Relaxed point defects in BeSnAs2 (I-42d)

Each is one defect in a periodic cell, named by the atoms that it adds and removes. Nearby atoms may have rearranged, and its site needn't be the most stable one. Unless it was free, the lattice is the bulk crystal's, which may come from another functional.

One As vacancy (As23Be12Sn12, charge +1), relaxed in r2SCAN+rVV10:
47
Lattice="2.7963 -8.389 -5.6267 2.7963 8.389 -5.6267 8.389 -2.7963 5.6267" pbc="T T T"
Be 5.626 -2.842 -8.412
Be 5.366 3.08 -8.193
As 7.027 -1.551 -7.179
As 4.176 1.665 -7.019
As 4.286 -4.024 -6.882
Be 8.378 -2.758 -5.711
Be 2.858 -2.818 -5.633
Sn 5.619 -0.002 -5.634
Sn 11.146 -0.013 -5.644
Sn 5.593 5.606 -5.58
Sn 5.576 -5.841 -5.367
As 7.294 -4.183 -4.247
As 12.875 -4.231 -4.178
As 3.924 -1.404 -4.222
As 9.462 -1.401 -4.238
As 7.272 1.416 -4.209
As 3.893 4.172 -4.217
Sn 5.571 -8.122 -3.043
Be 8.431 -5.552 -2.824
Sn 5.629 -2.781 -2.819
Sn 11.158 -2.791 -2.828
Be 2.841 0.007 -2.827
Be 8.389 0.008 -2.836
Sn 5.566 2.79 -2.779
Sn 11.154 2.796 -2.833
Be 8.369 5.61 -2.813
As 9.77 -10.058 -1.427
As 7.02 -6.648 -1.416
As 4.213 -4.459 -1.388
As 9.837 -4.507 -1.393
As 1.435 -1.125 -1.433
As 7.047 -1.116 -1.412
As 4.213 1.064 -1.363
As 9.775 1.108 -1.409
As 6.99 4.497 -1.422
Be 10.942 5.273 -0.256
Be 5.603 -5.594 -0.003
Sn 8.436 -2.802 -0.004
Be 5.655 -0.036 -0.027
Be 11.17 0.001 -0.004
Sn 8.359 2.786 -0.008
As 10.079 -7.001 1.366
As 6.687 -4.156 1.387
As 4.493 -1.353 1.399
As 10.101 -1.394 1.426
As 6.714 1.375 1.433
Sn 8.439 0.02 2.841

One As vacancy (As23Be12Sn12, charge -1), loosely relaxed in r2SCAN+rVV10:
47
Lattice="2.7963 -8.389 -5.6267 2.7963 8.389 -5.6267 8.389 -2.7963 5.6267" pbc="T T T"
Be 5.65 -2.791 -8.425
Be 5.446 3.012 -8.226
As 4.268 -3.864 -7.043
As 7.063 -1.716 -7.021
As 4.227 1.635 -7
Be 2.854 -2.788 -5.679
Sn 11.135 -0.006 -5.652
Be 8.386 -2.854 -5.622
Sn 5.671 -0.064 -5.611
Be 2.827 2.796 -5.622
Sn 5.295 -5.76 -5.412
As 7.254 -4.267 -4.268
As 12.924 -4.173 -4.205
As 3.913 -1.403 -4.213
As 9.478 -1.421 -4.217
As 7.301 1.423 -4.209
As 3.936 4.192 -4.219
Sn 5.266 -8.191 -3.01
Sn 5.656 -2.801 -2.857
Be 8.372 -5.588 -2.824
Sn 11.182 -2.795 -2.821
Be 2.862 0.034 -2.817
Be 8.398 0.004 -2.823
Sn 5.577 2.776 -2.764
As 6.971 -6.739 -1.464
As 9.788 -10.041 -1.439
As 4.247 -4.464 -1.39
As 9.786 -4.496 -1.404
As 1.472 -1.126 -1.425
As 6.99 -1.081 -1.405
As 9.823 1.107 -1.411
As 7.023 4.487 -1.409
As 4.153 1.148 -1.339
Be 11.005 5.35 -0.255
Be 5.658 -5.617 -0.022
Sn 8.41 -2.767 -0.01
Be 5.567 -0.007 -0.018
Sn 8.406 2.793 0.004
Sn 2.868 -2.773 0.068
As 10.141 -7.035 1.348
As 6.715 -4.178 1.397
As 10.098 -1.379 1.423
As 6.7 1.393 1.4
As 4.457 -1.308 1.482
Sn 8.431 -5.601 2.777
Be 5.593 -2.786 2.794
Sn 8.436 0.072 2.826

One Be vacancy (As24Be11Sn12, charge -2), relaxed in r2SCAN+rVV10:
47
Lattice="2.7963 -8.389 -5.6267 2.7963 8.389 -5.6267 8.389 -2.7963 5.6267" pbc="T T T"
Be 5.563 -2.783 -8.473
As 4.2 -3.914 -7.049
As 7 -1.693 -7.044
As 4.2 1.685 -7.04
Sn 5.532 -5.617 -5.567
Be 8.406 -2.791 -5.64
Sn 5.597 -0.01 -5.633
As 3.825 -7.109 -4.3
As 12.95 -4.101 -4.27
As 7.281 -4.183 -4.231
As 3.898 -1.411 -4.225
As 9.517 -1.405 -4.212
As 7.279 1.404 -4.208
As 3.914 4.205 -4.232
Be 2.841 -5.644 -2.859
Sn 5.568 -8.338 -2.835
Be 8.381 -5.595 -2.825
Sn 5.587 -2.806 -2.806
Sn 11.208 -2.846 -2.819
Be 2.772 -0.044 -2.809
Be 8.406 -0.004 -2.82
Sn 5.58 2.808 -2.792
As 7 -6.697 -1.393
As 4.191 -4.509 -1.401
As 9.767 -4.492 -1.388
As 1.341 -1.062 -1.354
As 6.994 -1.102 -1.403
As 4.16 1.114 -1.398
As 9.788 1.125 -1.404
As 7.019 4.485 -1.398
As 9.86 -10.151 -1.336
Sn 8.413 -8.432 -0.057
Sn 2.791 -2.762 -0.052
Be 5.606 -5.592 -0.001
Be 11.186 -5.62 -0.018
Sn 8.387 -2.797 0.022
Be 5.577 0.006 -0.012
Be 11.187 0.001 -0.013
Sn 8.442 2.829 0.063
As 10.08 -7.028 1.391
As 6.702 -4.206 1.432
As 4.478 -1.389 1.416
As 10.072 -1.382 1.423
As 6.693 1.405 1.389
Sn 8.455 -5.582 2.827
Be 5.617 -2.759 2.827
Sn 8.325 -0.021 2.842

One Be vacancy (As24Be11Sn12, charge -1, atomic moments summing to 0.6 μB), loosely relaxed in r2SCAN+rVV10:
47
Lattice="2.7963 -8.389 -5.6267 2.7963 8.389 -5.6267 8.389 -2.7963 5.6267" pbc="T T T"
Be 5.553 -2.767 -8.459
As 4.202 -3.908 -7.027
As 6.99 -1.692 -7.034
As 4.199 1.68 -7.039
Sn 5.551 -5.612 -5.562
Be 8.4 -2.793 -5.637
Sn 5.591 -0.006 -5.624
Be 8.394 2.78 -5.626
As 3.84 -7.126 -4.32
As 12.939 -4.096 -4.269
As 7.289 -4.185 -4.215
As 3.895 -1.416 -4.214
As 9.512 -1.414 -4.206
As 7.273 1.403 -4.207
As 3.894 4.205 -4.221
Sn 5.566 -8.344 -2.822
Be 2.834 -5.656 -2.84
Be 8.384 -5.602 -2.815
Sn 11.206 -2.851 -2.81
Sn 5.596 -2.798 -2.801
Be 2.805 0.027 -2.837
Be 8.403 -0.002 -2.82
Sn 5.585 2.814 -2.794
Be 8.387 5.579 -2.827
As 7.007 -6.715 -1.389
As 4.185 -4.5 -1.412
As 9.768 -4.5 -1.383
As 1.376 -1.059 -1.438
As 7 -1.1 -1.399
As 4.177 1.127 -1.393
As 9.775 1.119 -1.393
As 7.008 4.483 -1.392
Sn 8.436 -8.45 -0.017
Be 11.182 -5.615 -0.005
Sn 2.783 -2.757 0.008
Sn 8.388 -2.799 0.016
Be 5.589 0.007 -0.013
Be 11.193 0.007 -0.023
Sn 8.432 2.835 0.067
As 10.098 -7.024 1.411
As 6.69 -4.213 1.403
As 4.488 -1.373 1.424
As 10.074 -1.366 1.401
As 6.69 1.403 1.397
Sn 8.398 -5.597 2.812
Sn 8.356 0.002 2.828
As 7.055 -1.777 4.208

One Sn vacancy (As24Be12Sn11, charge -4), relaxed in r2SCAN+rVV10:
47
Lattice="2.7963 -8.389 -5.6267 2.7963 8.389 -5.6267 8.389 -2.7963 5.6267" pbc="T T T"
Be 5.694 -2.779 -8.386
Be 5.512 2.774 -8.39
Sn 8.28 -0.112 -8.322
As 4.206 -3.892 -7.016
As 4.356 1.587 -6.865
As 6.831 -1.591 -6.843
Be 8.322 -2.789 -5.701
Be 2.874 2.789 -5.709
Sn 5.601 -5.615 -5.617
Be 2.819 -2.723 -5.592
Sn 11.161 0 -5.598
Be 8.362 2.724 -5.593
Sn 5.603 5.567 -5.619
Be 2.8 8.373 -5.615
As 4.037 -1.246 -4.404
As 7.155 1.255 -4.396
As 3.901 -7.006 -4.188
As 7.259 -4.175 -4.202
As 12.879 -4.188 -4.167
As 9.478 -1.445 -4.222
As 3.906 4.17 -4.204
Sn 5.472 -2.714 -2.904
Be 2.839 -0.08 -2.904
Be 8.356 0.066 -2.914
Sn 5.695 2.72 -2.921
Be 8.385 -5.593 -2.826
Be 8.372 5.585 -2.83
Sn 11.268 -2.673 -2.711
As 6.991 -1.103 -1.458
As 9.774 -10.085 -1.399
As 6.979 -6.72 -1.43
As 4.211 -4.496 -1.407
As 9.798 -4.473 -1.426
As 1.418 -1.102 -1.408
As 4.199 1.111 -1.445
As 9.789 1.088 -1.41
As 6.957 4.488 -1.409
Sn 8.38 -2.786 -0.019
Be 5.597 -0.003 -0.043
Sn 8.413 2.829 -0.016
As 10.099 -6.962 1.39
As 6.688 -4.216 1.393
As 4.471 -1.365 1.41
As 10.098 -1.385 1.385
As 6.714 1.395 1.393
Sn 8.392 -5.595 2.814
Sn 8.409 -0.003 2.823

One Sn vacancy (As24Be12Sn11, charge -2, atomic moments summing to 1.1 μB), loosely relaxed in r2SCAN+rVV10:
47
Lattice="2.7963 -8.389 -5.6267 2.7963 8.389 -5.6267 8.389 -2.7963 5.6267" pbc="T T T"
Be 5.619 -2.766 -8.382
Sn 8.339 -0.046 -8.378
Be 5.578 2.794 -8.43
As 4.186 -3.897 -7.006
As 6.931 -1.626 -6.911
As 4.29 1.71 -6.941
Be 8.375 2.769 -5.664
Sn 5.609 -5.604 -5.627
Be 8.355 -2.798 -5.609
Be 2.829 -2.723 -5.574
Sn 11.18 0.001 -5.602
Be 2.821 2.782 -5.607
Sn 5.597 5.569 -5.625
Be 2.8 8.376 -5.63
As 4.066 -1.224 -4.436
As 7.239 1.329 -4.361
As 3.906 -7.004 -4.211
As 7.257 -4.182 -4.188
As 12.875 -4.188 -4.192
As 9.508 -1.441 -4.2
As 3.898 4.195 -4.179
Sn 5.479 -2.695 -2.924
Be 2.84 -0.097 -2.908
Be 8.346 0 -2.88
Sn 5.621 2.702 -2.896
Be 8.4 -5.592 -2.829
Sn 11.19 2.79 -2.806
Be 8.358 5.578 -2.827
Sn 11.254 -2.74 -2.712
As 9.766 -10.095 -1.4
As 7.006 -6.707 -1.424
As 4.218 -4.468 -1.431
As 9.797 -4.491 -1.402
As 1.417 -1.111 -1.409
As 6.974 -1.118 -1.44
As 4.175 1.077 -1.434
As 9.783 1.068 -1.422
As 6.935 4.468 -1.436
Sn 8.37 -2.801 -0.019
Be 5.593 -0.007 -0.034
Sn 8.393 2.806 -0.01
As 10.099 -6.965 1.401
As 6.677 -4.223 1.407
As 4.475 -1.385 1.407
As 10.073 -1.412 1.413
As 6.703 1.386 1.396
Sn 8.393 -0.004 2.828

One Sn vacancy (As24Be12Sn11, charge -3, atomic moments summing to 0.6 μB), relaxed in r2SCAN+rVV10:
47
Lattice="2.7963 -8.389 -5.6267 2.7963 8.389 -5.6267 8.389 -2.7963 5.6267" pbc="T T T"
Be 5.621 -2.781 -8.41
Sn 8.326 -0.054 -8.366
Be 5.555 2.779 -8.405
As 4.186 -3.895 -7.013
As 6.896 -1.65 -6.938
As 4.336 1.611 -6.91
Sn 5.609 -5.604 -5.628
Be 8.332 -2.783 -5.628
Be 2.818 -2.721 -5.58
Sn 11.175 0.001 -5.594
Be 8.363 2.727 -5.582
Be 2.862 2.771 -5.642
Sn 5.6 5.563 -5.625
Be 2.805 8.375 -5.627
As 4.054 -1.247 -4.424
As 7.153 1.247 -4.402
As 3.905 -6.998 -4.205
As 7.251 -4.177 -4.186
As 12.861 -4.181 -4.191
As 9.483 -1.423 -4.203
As 3.917 4.175 -4.189
Sn 5.469 -2.706 -2.9
Be 2.853 -0.083 -2.904
Be 8.355 0.067 -2.897
Sn 5.692 2.704 -2.918
Be 8.39 -5.594 -2.82
Be 8.367 5.586 -2.821
Sn 11.242 -2.704 -2.725
As 6.982 -1.096 -1.453
As 9.774 -10.087 -1.399
As 6.991 -6.709 -1.409
As 4.222 -4.494 -1.402
As 9.791 -4.475 -1.412
As 1.426 -1.103 -1.41
As 4.195 1.106 -1.444
As 9.802 1.078 -1.407
As 6.93 4.503 -1.414
Sn 8.367 -2.785 -0.018
Be 5.593 0 -0.039
Sn 8.398 2.821 -0.023
As 10.101 -6.967 1.404
As 6.683 -4.215 1.404
As 4.475 -1.376 1.408
As 10.09 -1.403 1.398
As 6.707 1.395 1.395
Sn 8.395 -5.593 2.819
Sn 8.403 -0.004 2.819

One Sn vacancy (As24Be12Sn11, charge -1, atomic moments summing to 1.6 μB), relaxed in r2SCAN+rVV10:
47
Lattice="2.7963 -8.389 -5.6267 2.7963 8.389 -5.6267 8.389 -2.7963 5.6267" pbc="T T T"
Be 5.63 -2.767 -8.404
Sn 8.322 -0.041 -8.374
Be 5.579 2.774 -8.434
As 4.203 -3.907 -7.04
As 6.921 -1.645 -6.911
As 4.267 1.687 -6.936
Be 2.819 -2.776 -5.661
Be 8.368 2.763 -5.67
Sn 5.598 -5.596 -5.62
Be 8.369 -2.79 -5.615
Sn 11.183 0.002 -5.62
Be 2.815 2.785 -5.61
Sn 5.598 5.576 -5.624
As 3.95 -1.33 -4.329
As 7.264 1.353 -4.301
As 3.902 -7.005 -4.217
As 7.278 -4.187 -4.207
As 12.892 -4.186 -4.208
As 9.518 -1.431 -4.208
As 3.9 4.194 -4.195
Sn 5.557 -2.736 -2.876
Be 2.835 -0.001 -2.874
Be 8.366 -0.01 -2.864
Sn 5.612 2.739 -2.873
Be 8.393 -5.597 -2.834
Be 8.36 5.586 -2.829
Sn 11.256 -2.751 -2.742
As 9.77 -10.094 -1.405
As 6.999 -6.704 -1.427
As 4.202 -4.473 -1.439
As 9.79 -4.487 -1.424
As 1.431 -1.112 -1.432
As 6.989 -1.108 -1.416
As 4.186 1.102 -1.415
As 9.789 1.079 -1.423
As 6.95 4.484 -1.43
Sn 8.379 -2.813 -0.011
Be 0.014 -0.007 -0.02
Be 5.587 -0.006 -0.018
Sn 8.399 2.814 -0.007
As 10.101 -6.974 1.402
As 6.671 -4.22 1.405
As 4.464 -1.382 1.418
As 10.06 -1.388 1.405
As 6.7 1.396 1.389
Sn 8.392 -5.596 2.809
Sn 8.374 0.001 2.822

One interstitial As atom (As25Be12Sn12, charge +1), loosely relaxed in r2SCAN+rVV10:
49
Lattice="2.7963 -8.389 -5.6267 2.7963 8.389 -5.6267 8.389 -2.7963 5.6267" pbc="T T T"
Be 5.588 -2.871 -8.458
Sn 8.37 -0.023 -8.432
As 4.197 -3.977 -7.055
As 6.947 -1.715 -7.029
As 4.203 1.697 -7.044
Be 2.821 -2.865 -5.66
Be 8.394 -2.762 -5.66
Sn 5.637 -5.603 -5.6
Sn 5.599 0.011 -5.62
Sn 11.199 -0.006 -5.596
Be 2.827 2.814 -5.65
Be 2.838 8.326 -5.573
As 9.167 -6.409 -4.576
As 3.914 -1.443 -4.256
As 3.916 -6.999 -4.216
As 7.324 -4.165 -4.2
As 12.904 -4.213 -4.166
As 9.493 -1.405 -4.207
As 7.303 1.406 -4.215
As 3.918 4.192 -4.244
Be 2.802 -5.609 -2.827
Sn 5.547 -2.842 -2.827
Sn 11.193 -2.8 -2.807
Be 2.885 -0.123 -2.805
Be 8.44 0.046 -2.832
Sn 5.622 2.84 -2.842
Be 8.317 -5.556 -2.707
As 6.972 4.672 -1.559
As 4.194 1.132 -1.489
As 6.98 -6.742 -1.386
As 9.843 -4.566 -1.433
As 4.185 -4.521 -1.388
As 1.438 -1.108 -1.4
As 7.058 -1.14 -1.438
As 9.802 1.17 -1.402
As 9.709 -10.251 -1.278
Sn 8.431 3.055 -0.178
Be 5.511 0.061 -0.082
Be 5.608 -5.608 -0.011
Sn 8.482 -2.894 -0.001
Sn 2.829 -2.79 0.001
As 7.82 0.139 0.734
As 10.113 -6.997 1.403
As 6.717 -4.198 1.38
As 10.278 -1.533 1.388
As 4.514 -1.311 1.366
Be 5.627 -2.73 2.691
Sn 8.432 -5.579 2.789
Sn 8.587 -0.415 3.098

One interstitial As atom (As25Be12Sn12, charge +3), loosely relaxed in r2SCAN+rVV10:
49
Lattice="2.7963 -8.389 -5.6267 2.7963 8.389 -5.6267 8.389 -2.7963 5.6267" pbc="T T T"
Be 5.671 -2.754 -8.395
As 4.243 1.677 -7.104
As 4.192 -3.961 -6.998
As 6.978 -1.644 -6.994
Be 2.871 2.742 -5.748
Sn 5.619 -5.615 -5.576
Be 8.33 -2.787 -5.619
Sn 5.576 0.026 -5.598
Sn 11.15 0.033 -5.573
As 12.857 -4.182 -4.266
As 3.879 -6.991 -4.204
As 7.302 -4.203 -4.204
As 3.9 -1.406 -4.223
As 9.487 -1.422 -4.214
As 7.338 1.391 -4.222
As 4.152 4.231 -4.249
Be 2.814 -5.557 -2.852
Sn 5.582 -8.354 -2.796
Be 8.386 -5.606 -2.804
Sn 5.595 -2.811 -2.833
Sn 11.147 -2.816 -2.788
Be 8.334 -0.09 -2.846
Be 2.854 -0.018 -2.811
Sn 5.625 2.652 -2.751
Be 8.36 5.571 -2.837
As 9.708 1.178 -1.468
As 6.841 4.567 -1.492
As 6.992 -6.682 -1.392
As 4.195 -4.496 -1.412
As 9.769 -4.499 -1.387
As 6.962 -1.105 -1.41
As 1.395 -1.045 -1.44
As 4.17 1.058 -1.353
As 9.655 -10.193 -1.28
Sn 2.923 -2.654 -0.12
Sn 8.22 2.921 -0.096
Be 5.606 -5.57 -0.01
Be 11.173 -5.557 -0.005
Sn 8.35 -2.792 -0.034
Be 0.037 0.009 -0.011
Be 5.614 -0.007 0
As 10.098 -6.973 1.399
As 6.689 -4.184 1.409
As 10.066 -1.408 1.437
As 4.507 -1.347 1.45
As 6.706 1.362 1.441
As 10.093 1.353 1.354
Sn 8.425 -5.548 2.782
Sn 8.244 -0.136 2.984

One interstitial As atom (As25Be12Sn12, charge -1), loosely relaxed in r2SCAN+rVV10:
49
Lattice="2.7963 -8.389 -5.6267 2.7963 8.389 -5.6267 8.389 -2.7963 5.6267" pbc="T T T"
As 4.828 -0.796 -8.719
Sn 8.399 -0.093 -8.444
Be 5.535 2.721 -8.444
Be 5.653 -2.824 -8.215
As 4.211 -3.955 -6.986
As 7.161 -1.796 -6.901
As 4.162 1.844 -6.864
Sn 5.643 -0.013 -5.689
Be 8.396 2.735 -5.679
Sn 5.542 -5.725 -5.555
Be 8.525 -2.933 -5.606
As 7.305 -4.251 -4.257
As 3.961 -1.427 -4.3
As 9.48 -1.449 -4.288
As 3.713 -7.25 -4.164
As 7.326 1.353 -4.242
As 3.787 4.326 -4.22
Sn 5.551 2.779 -2.959
Sn 5.613 -2.848 -2.864
Be 8.376 -0.097 -2.92
Be 2.941 0.016 -2.94
Sn 11.182 2.745 -2.855
Be 8.369 5.541 -2.872
Be 8.38 -5.623 -2.85
Sn 11.005 -2.616 -2.592
As 1.547 -1.108 -1.625
As 4.187 -4.549 -1.452
As 9.745 0.982 -1.522
As 6.968 4.437 -1.503
As 7.005 -6.741 -1.448
As 9.718 -4.538 -1.374
As 7.003 -1.149 -1.446
As 4.238 1.102 -1.447
Sn 8.229 2.638 -0.165
Sn 2.785 -2.815 -0.066
Be 5.585 -0.049 -0.072
Sn 8.412 -8.433 -0.024
Be 11.188 -5.621 -0.031
Sn 8.359 -2.826 0.029
Be 11.104 0.097 0.046
As 10.455 3.592 0.514
As 4.493 -1.439 1.343
As 10.104 -7.038 1.379
As 6.666 -4.252 1.386
As 10.08 -1.389 1.39
As 6.643 1.32 1.396
Sn 8.398 0.002 2.81
As 6.966 -1.729 4.144
Be 8.458 -2.872 5.326

One interstitial As atom (As25Be12Sn12, charge -3), loosely relaxed in r2SCAN+rVV10:
49
Lattice="2.7963 -8.389 -5.6267 2.7963 8.389 -5.6267 8.389 -2.7963 5.6267" pbc="T T T"
Be 5.651 -2.824 -8.428
As 4.256 1.752 -7.107
As 4.307 -3.824 -6.982
As 6.997 -1.674 -7.018
Be 8.45 -2.732 -5.657
Be 2.872 2.822 -5.674
Sn 5.672 -5.592 -5.631
Sn 5.591 0.054 -5.615
As 9.105 -6.621 -4.493
As 3.916 -7.02 -4.267
As 3.837 -1.399 -4.283
As 7.393 -4.165 -4.234
As 9.502 -1.352 -4.205
As 7.324 1.462 -4.243
As 3.922 4.199 -4.243
As 12.907 -4.236 -4.141
Sn 5.57 -2.808 -2.999
Be 2.849 -5.585 -2.897
Sn 5.63 -8.375 -2.82
Sn 11.185 -2.795 -2.779
Be 2.77 -0.115 -2.83
Be 8.354 0.021 -2.843
Sn 11.101 2.702 -2.817
Sn 5.602 2.814 -2.761
Be 8.381 -5.509 -2.748
As 6.898 -1.116 -1.587
As 4.207 -4.477 -1.467
As 4.098 1.045 -1.524
As 7.052 4.67 -1.493
As 7.021 -6.669 -1.411
As 9.747 -4.462 -1.38
As 1.337 -1.15 -1.447
As 9.621 -10.31 -1.285
As 9.659 1.058 -1.28
Be 5.592 -5.572 -0.058
Be 11.184 -5.578 -0.069
Be 5.566 0.054 -0.149
Sn 8.427 -8.4 -0.021
Sn 2.818 -2.779 -0.027
Sn 8.327 -2.646 0.026
Sn 8.323 2.925 0.009
Be 11.149 5.502 0.032
As 7.925 -0.061 1.143
As 10.435 -1.606 1.209
As 4.55 -1.319 1.316
As 10.117 -6.963 1.372
As 6.686 -4.214 1.36
Be 5.609 -2.754 2.667
Sn 8.985 -0.567 3.36

One interstitial As atom (As25Be12Sn12, charge +2, atomic moments summing to 0.6 μB), loosely relaxed in r2SCAN+rVV10:
49
Lattice="2.7963 -8.389 -5.6267 2.7963 8.389 -5.6267 8.389 -2.7963 5.6267" pbc="T T T"
Be 5.631 -2.683 -8.358
As 4.235 1.7 -7.083
As 4.195 -3.936 -6.983
As 6.995 -1.637 -6.982
Sn 5.612 -5.598 -5.578
Be 8.344 -2.793 -5.619
Sn 5.564 0.023 -5.592
Sn 11.148 0.02 -5.593
As 3.879 -6.987 -4.211
As 7.306 -4.201 -4.204
As 12.853 -4.13 -4.23
As 3.891 -1.415 -4.213
As 9.461 -1.398 -4.219
As 7.326 1.379 -4.215
As 4.196 4.231 -4.217
Be 2.805 -5.557 -2.852
Sn 5.588 -8.351 -2.805
Be 8.397 -5.61 -2.818
Sn 5.602 -2.807 -2.831
Sn 11.133 -2.772 -2.793
Be 8.317 -0.084 -2.842
Be 2.812 -0.03 -2.82
Be 8.36 5.571 -2.837
Sn 5.648 2.649 -2.711
As 9.708 1.134 -1.474
As 6.883 4.565 -1.462
As 6.993 -6.675 -1.399
As 4.194 -4.498 -1.419
As 9.777 -4.506 -1.409
As 1.366 -1.065 -1.436
As 6.968 -1.119 -1.395
As 4.144 1.049 -1.356
As 9.68 -10.156 -1.329
Sn 2.917 -2.655 -0.118
Be 11.186 -0.133 -0.122
Sn 8.272 2.907 -0.063
Be 5.587 -5.592 -0.009
Be 11.168 -5.562 -0.006
Sn 8.342 -2.843 -0.02
Be 0.009 0.019 -0.014
Be 5.609 -0.001 -0.002
As 10.261 1.426 1.329
As 10.085 -6.979 1.391
As 6.657 -4.215 1.414
As 10.042 -1.464 1.416
As 4.517 -1.347 1.443
As 6.705 1.37 1.421
Sn 8.394 -5.582 2.782
Sn 8.301 -0.1 2.912

One interstitial Sn atom (As24Be12Sn13, charge +4), loosely relaxed in r2SCAN+rVV10:
49
Lattice="2.7963 -8.389 -5.6267 2.7963 8.389 -5.6267 8.389 -2.7963 5.6267" pbc="T T T"
Sn 8.377 0.004 -8.377
Be 5.589 2.772 -8.449
Be 5.577 -2.745 -8.316
As 4.173 -3.903 -7.017
As 6.945 -1.644 -6.961
As 4.181 1.75 -7.026
Sn 11.21 -0.07 -5.657
Be 2.832 -8.345 -5.589
Sn 5.562 -5.561 -5.59
Be 8.307 -2.829 -5.639
Sn 5.518 0.018 -5.611
As 9.472 -1.441 -4.284
As 7.304 1.366 -4.267
As 3.922 -7.009 -4.183
As 7.273 -4.204 -4.206
As 3.863 -1.438 -4.218
As 12.809 -4.095 -4.102
As 4.166 4.308 -3.945
Be 8.224 -0.17 -2.985
Be 2.901 0.106 -2.967
Be 8.334 -5.606 -2.807
Sn 5.587 -2.811 -2.825
Be 8.422 5.571 -2.794
Sn 11 -2.701 -2.656
Sn 5.685 2.563 -2.675
As 9.572 1.135 -1.515
As 6.898 4.543 -1.459
As 7.024 -6.736 -1.375
As 4.247 -4.576 -1.439
As 9.726 -4.532 -1.374
As 1.502 -1.22 -1.374
As 6.959 -1.098 -1.415
As 4.093 1.03 -1.315
Be 11.076 -0.044 -0.067
Sn 11.171 2.662 -0.109
Be 5.639 -5.622 -0.03
Be 11.174 -5.597 -0.03
Sn 8.381 -2.76 -0.027
Be 5.595 -0.005 -0.011
Sn 3.148 -2.827 0.082
Sn 8.119 2.882 0.077
As 10.139 -7.073 1.342
As 6.651 -4.143 1.348
As 10.045 -1.343 1.41
As 4.601 -1.304 1.527
As 6.618 1.348 1.473
Sn 8.375 -5.629 2.5
Sn 8.367 0.006 2.857
As 7.029 -1.771 4.229

One interstitial Sn atom (As24Be12Sn13, charge +2), loosely relaxed in r2SCAN+rVV10:
49
Lattice="2.7963 -8.389 -5.6267 2.7963 8.389 -5.6267 8.389 -2.7963 5.6267" pbc="T T T"
Be 5.727 -2.731 -8.39
As 4.239 1.685 -7.09
As 4.228 -3.958 -6.952
As 6.992 -1.61 -6.983
Be 2.87 2.735 -5.736
Sn 5.655 -5.631 -5.573
Be 2.804 -2.787 -5.626
Be 8.331 -2.761 -5.614
Sn 5.567 0.036 -5.598
Sn 11.142 0.022 -5.554
As 4.104 4.222 -4.28
As 3.901 -6.988 -4.203
As 7.332 -4.203 -4.209
As 12.843 -4.136 -4.245
As 3.918 -1.423 -4.214
As 9.467 -1.41 -4.197
As 7.316 1.394 -4.232
Sn 5.608 -8.35 -2.796
Be 2.823 -5.567 -2.839
Be 8.426 -5.606 -2.814
Sn 5.63 -2.808 -2.833
Sn 11.149 -2.789 -2.786
Be 2.833 -0.052 -2.807
Be 8.342 -0.04 -2.84
Sn 5.593 2.703 -2.817
As 6.779 4.64 -1.561
As 9.735 1.159 -1.5
As 7.025 -6.678 -1.399
As 4.228 -4.495 -1.427
As 9.797 -4.509 -1.39
As 1.42 -1.083 -1.399
As 6.992 -1.109 -1.409
As 4.19 1.067 -1.394
As 9.607 -10.266 -1.221
Sn 8.187 3.003 -0.223
Sn 2.931 -2.716 -0.069
Be 5.613 -5.588 -0.018
Sn 8.361 -2.82 -0.028
Be 0.051 -0.004 0.014
Be 5.632 0.01 -0.028
As 10.098 -6.979 1.411
As 6.682 -4.196 1.404
As 10.054 -1.48 1.442
As 4.529 -1.316 1.414
As 6.729 1.365 1.422
Sn 9.826 1.39 1.411
Sn 8.425 -5.545 2.792
Be 5.552 -2.797 2.756
Sn 8.208 -0.236 3.067

One interstitial Sn atom (As24Be12Sn13, charge +3, atomic moments summing to 0.6 μB), loosely relaxed in r2SCAN+rVV10:
49
Lattice="2.7963 -8.389 -5.6267 2.7963 8.389 -5.6267 8.389 -2.7963 5.6267" pbc="T T T"
Be 5.578 2.775 -8.456
Be 5.594 -2.796 -8.363
Sn 8.378 0.003 -8.391
As 4.187 -3.908 -7.02
As 6.957 -1.673 -6.999
As 4.182 1.756 -7.014
Be 2.823 -8.337 -5.607
Sn 5.579 -5.58 -5.602
Be 8.323 -2.813 -5.638
Sn 11.19 -0.053 -5.647
Sn 5.54 0.013 -5.636
As 9.45 -1.407 -4.263
As 7.291 1.375 -4.264
As 3.914 -7.005 -4.192
As 7.28 -4.203 -4.214
As 3.887 -1.425 -4.236
As 12.771 -4.075 -4.061
As 4.047 4.116 -4.045
Be 8.254 -0.105 -2.941
Be 2.903 0.073 -2.937
Be 8.341 -5.606 -2.809
Sn 5.592 -2.803 -2.832
Be 8.415 5.569 -2.79
Sn 11.002 -2.668 -2.657
Sn 5.721 2.621 -2.666
As 4.238 -4.564 -1.453
As 9.62 1.106 -1.454
As 9.806 -10.135 -1.395
As 7.011 -6.725 -1.384
As 9.729 -4.522 -1.38
As 1.522 -1.122 -1.44
As 6.968 -1.099 -1.41
As 6.944 4.545 -1.416
As 4.142 1.049 -1.338
Sn 11.173 2.77 -0.106
Be 5.613 -5.628 -0.035
Be 11.182 -5.589 -0.036
Sn 8.366 -2.782 -0.015
Be 5.587 -0.027 -0.003
Be 11.156 -0.039 0.024
Sn 3.06 -2.86 0.065
Sn 8.141 2.856 0.111
As 10.129 -7.054 1.342
As 6.628 -4.166 1.355
As 10.04 -1.388 1.415
As 4.56 -1.347 1.501
As 6.606 1.32 1.482
Sn 8.377 -5.615 2.532
Sn 8.38 -0.007 2.852
